Relaxed crystal structures

Cs2CdTe2 (Ibam), relaxed in HSE06:
{"group": "Ibam", "cell": {"a": 8.036, "b": 15.474, "c": 7.5}, "sites": [["Cs", "8j", 0.1778, 0.3568, 0], ["Cd", "4a", 0, 0, 0.25], ["Te", "8j", 0.1879, 0.1026, 0]]}

Tl2Cd2TeO6 (C2/m), relaxed in HSE06:
{"group": "C2/m", "cell": {"a": 5.758, "b": 9.872, "c": 6.725, "beta": 105.47}, "sites": [["Tl", "4g", 0, 0.1708, 0], ["Cd", "4h", 0, 0.3357, 0.5], ["Te", "2c", 0, 0, 0.5], ["O", "4i", 0.2189, 0, 0.3227], ["O", "8j", 0.1961, 0.1415, 0.6623]]}
